Relaxed structures: P-3m1 Li2CeN2(0001) on P-3m1 Ge2Sb2Te5(0001)

4 cells of Li2CeN2(0001) on 3 of Ge2Sb2Te5(0001), with [2-1-10] along [1-100]; the film is strained by +3.0% and +3.0% in the plane and −1.6% along its normal. The learned potential PET-MAD placed the film on the substrate, for up to three pairs of terminations. DFT then relaxed up to 6 Å on each side of the interface, with the rest of the substrate held and the rest of the film rigid, and the same atoms of each slab alone.

The interface (20 Ce, 12 Ge, 40 Li, 40 N, 12 Sb and 30 Te atoms), relaxed in r2SCAN+rVV10:
154
Lattice="0 7.3495 0 -6.3649 -3.6748 0 0 0 76.8" pbc="T T F"
Te -4.24 -2.448 8.641
Te -6.362 1.227 8.641
Te -2.118 1.227 8.641
Sb -6.359 -3.671 10.347
Sb -4.238 0.004 10.347
Sb -2.116 3.679 10.347
Te -6.363 -1.223 12.363
Te -2.12 -1.223 12.363
Te -4.241 2.452 12.363
Ge -4.243 -2.45 14.023
Ge -2.122 1.225 14.023
Ge 0 4.9 14.023
Te -4.243 0 15.742
Te 0 0 15.742
Te -2.122 3.675 15.742
Ge -2.122 -1.225 17.46
Ge -4.243 2.45 17.46
Ge 0 2.45 17.46
Te -4.243 -2.45 19.119
Te -2.122 1.225 19.119
Te 0 4.9 19.119
Sb -4.243 0 21.149
Sb 0 0 21.149
Sb -2.122 3.675 21.149
Te -2.122 -1.225 22.852
Te -4.243 2.45 22.852
Te 0 2.45 22.852
Te -4.243 -2.45 25.962
Te -2.122 1.225 25.962
Te 0 4.9 25.962
Sb -4.243 0 27.665
Sb 0 0 27.665
Sb -2.122 3.675 27.665
Te -2.122 -1.225 29.694
Te -4.243 2.45 29.694
Te 0 2.45 29.694
Ge -4.243 -2.45 31.353
Ge -2.122 1.225 31.353
Ge 0 4.9 31.353
Te -4.243 0 33.072
Te 0 0 33.072
Te -2.122 3.675 33.072
Ge -2.122 -1.225 34.791
Ge -4.243 2.45 34.791
Ge 0 2.45 34.791
Te -4.23 -2.438 36.468
Te -2.121 1.207 36.467
Te -0.015 4.906 36.466
Sb -4.271 0.023 38.454
Sb -2.135 3.647 38.465
Sb -6.334 3.683 38.459
Te -2.122 -1.222 40.082
Te -0.003 2.446 40.236
Te -4.241 2.45 40.262
Li -5.292 0.504 42.709
Li -2.082 2.352 42.706
Li -5.316 4.231 42.703
Li -2.103 6.031 42.803
N -4.228 -1.315 43.673
N -1.043 0.525 43.671
N -4.226 2.352 43.675
N -1.047 4.201 43.675
Ce -6.35 -1.313 44.848
Ce -3.167 0.524 44.849
Ce -6.346 2.359 44.847
Ce -3.17 4.195 44.845
N -5.29 0.523 46.041
N -2.106 2.359 46.041
N -5.287 4.196 46.041
N -2.107 6.034 46.036
Li -4.229 -1.317 46.949
Li -1.044 0.524 46.949
Li -1.046 4.195 46.949
Li -4.228 2.36 46.951
Li -5.289 0.522 48.053
Li -2.107 2.359 48.053
Li -5.289 4.197 48.053
Li -2.107 6.034 48.053
N -4.228 -1.315 48.972
N -1.046 0.522 48.972
N -4.228 2.36 48.972
N -1.046 4.197 48.972
Ce -6.349 -1.316 50.167
Ce -3.167 0.521 50.167
Ce -6.349 2.359 50.167
Ce -3.167 4.196 50.167
N -5.29 0.522 51.362
N -2.108 2.359 51.362
N -5.29 4.196 51.362
N -2.108 6.034 51.362
Li -4.228 -1.316 52.28
Li -1.046 0.521 52.28
Li -4.228 2.358 52.28
Li -1.046 4.196 52.28
Li -5.289 0.522 53.397
Li -2.107 2.359 53.397
Li -5.289 4.197 53.397
Li -2.107 6.034 53.397
N -4.228 -1.315 54.316
N -1.046 0.522 54.316
N -4.228 2.36 54.316
N -1.046 4.197 54.316
Ce -6.349 -1.316 55.51
Ce -3.167 0.521 55.51
Ce -6.349 2.359 55.51
Ce -3.167 4.196 55.51
N -5.29 0.522 56.706
N -2.108 2.359 56.706
N -5.29 4.196 56.706
N -2.108 6.034 56.706
Li -4.228 -1.316 57.624
Li -1.046 0.521 57.624
Li -4.228 2.358 57.624
Li -1.046 4.196 57.624
Li -5.289 0.522 58.741
Li -2.107 2.359 58.741
Li -5.289 4.197 58.741
Li -2.107 6.034 58.741
N -4.228 -1.315 59.66
N -1.046 0.522 59.66
N -4.228 2.36 59.66
N -1.046 4.197 59.66
Ce -6.349 -1.316 60.854
Ce -3.167 0.521 60.854
Ce -6.349 2.359 60.854
Ce -3.167 4.196 60.854
N -5.29 0.522 62.05
N -2.108 2.359 62.05
N -5.29 4.196 62.05
N -2.108 6.034 62.05
Li -4.228 -1.316 62.968
Li -1.046 0.521 62.968
Li -4.228 2.358 62.968
Li -1.046 4.196 62.968
Li -5.29 0.52 64.031
Li -2.108 2.358 64.031
Li -5.29 4.195 64.031
Li -2.108 6.032 64.031
N -4.226 -1.32 64.962
N -1.044 0.517 64.962
N -4.226 2.355 64.962
N -1.044 4.192 64.962
Ce -6.339 -1.313 66.135
Ce -3.157 0.524 66.135
Ce -6.339 2.362 66.135
Ce -3.157 4.199 66.135
N -5.29 0.516 67.35
N -2.108 2.353 67.35
N -5.29 4.191 67.35
N -2.108 6.028 67.35
Li -4.223 -1.319 68.206
Li -1.041 0.519 68.206
Li -4.223 2.356 68.206
Li -1.041 4.194 68.206

The strained slab of P-3m1 Li2CeN2(0001) alone (20 Ce, 40 Li and 40 N atoms), relaxed in r2SCAN+rVV10:
100
Lattice="0 7.3495 0 -6.3649 -3.6748 0 0 0 38.4" pbc="T T F"
Li -5.291 0.521 6.482
Li -2.104 2.359 6.482
Li -5.293 4.196 6.482
Li -2.104 6.034 6.481
N -4.23 -1.316 7.348
N -1.046 0.52 7.347
N -4.229 2.358 7.348
N -1.046 4.196 7.348
Ce -6.35 -1.316 8.547
Ce -3.168 0.521 8.545
Ce -6.35 2.359 8.547
Ce -3.168 4.196 8.545
N -5.289 0.52 9.73
N -2.107 2.358 9.73
N -5.289 4.195 9.73
N -2.107 6.032 9.73
Li -4.227 -1.317 10.649
Li -1.047 0.521 10.649
Li -4.228 2.358 10.649
Li -1.048 4.196 10.649
Li -5.29 0.52 11.746
Li -2.107 2.357 11.746
Li -5.29 4.195 11.746
Li -2.107 6.032 11.746
N -4.229 -1.317 12.665
N -1.046 0.52 12.665
N -4.229 2.358 12.665
N -1.046 4.195 12.665
Ce -6.35 -1.318 13.86
Ce -3.168 0.519 13.86
Ce -6.35 2.357 13.86
Ce -3.168 4.194 13.86
N -5.291 0.52 15.055
N -2.109 2.357 15.055
N -5.291 4.194 15.055
N -2.109 6.032 15.055
Li -4.229 -1.318 15.973
Li -1.047 0.519 15.973
Li -4.229 2.357 15.973
Li -1.047 4.194 15.973
Li -5.29 0.52 17.09
Li -2.107 2.357 17.09
Li -5.29 4.195 17.09
Li -2.107 6.032 17.09
N -4.229 -1.317 18.009
N -1.046 0.52 18.009
N -4.229 2.358 18.009
N -1.046 4.195 18.009
Ce -6.35 -1.318 19.203
Ce -3.168 0.519 19.203
Ce -6.35 2.357 19.203
Ce -3.168 4.194 19.203
N -5.291 0.52 20.399
N -2.109 2.357 20.399
N -5.291 4.194 20.399
N -2.109 6.032 20.399
Li -4.229 -1.318 21.317
Li -1.047 0.519 21.317
Li -4.229 2.357 21.317
Li -1.047 4.194 21.317
Li -5.29 0.52 22.434
Li -2.107 2.357 22.434
Li -5.29 4.195 22.434
Li -2.107 6.032 22.434
N -4.229 -1.317 23.352
N -1.046 0.52 23.352
N -4.229 2.358 23.352
N -1.046 4.195 23.352
Ce -6.35 -1.318 24.547
Ce -3.168 0.519 24.547
Ce -6.35 2.357 24.547
Ce -3.168 4.194 24.547
N -5.291 0.52 25.743
N -2.109 2.357 25.743
N -5.291 4.194 25.743
N -2.109 6.032 25.743
Li -4.229 -1.318 26.66
Li -1.047 0.519 26.66
Li -4.229 2.357 26.66
Li -1.047 4.194 26.66
Li -5.291 0.519 27.724
Li -2.109 2.356 27.724
Li -5.291 4.193 27.724
Li -2.109 6.031 27.724
N -4.227 -1.322 28.655
N -1.044 0.515 28.655
N -4.227 2.353 28.655
N -1.044 4.19 28.655
Ce -6.34 -1.315 29.828
Ce -3.158 0.522 29.828
Ce -6.34 2.36 29.828
Ce -3.158 4.197 29.828
N -5.291 0.514 31.043
N -2.109 2.351 31.043
N -5.291 4.189 31.043
N -2.109 6.026 31.043
Li -4.224 -1.32 31.898
Li -1.041 0.517 31.898
Li -4.224 2.354 31.898
Li -1.041 4.192 31.898
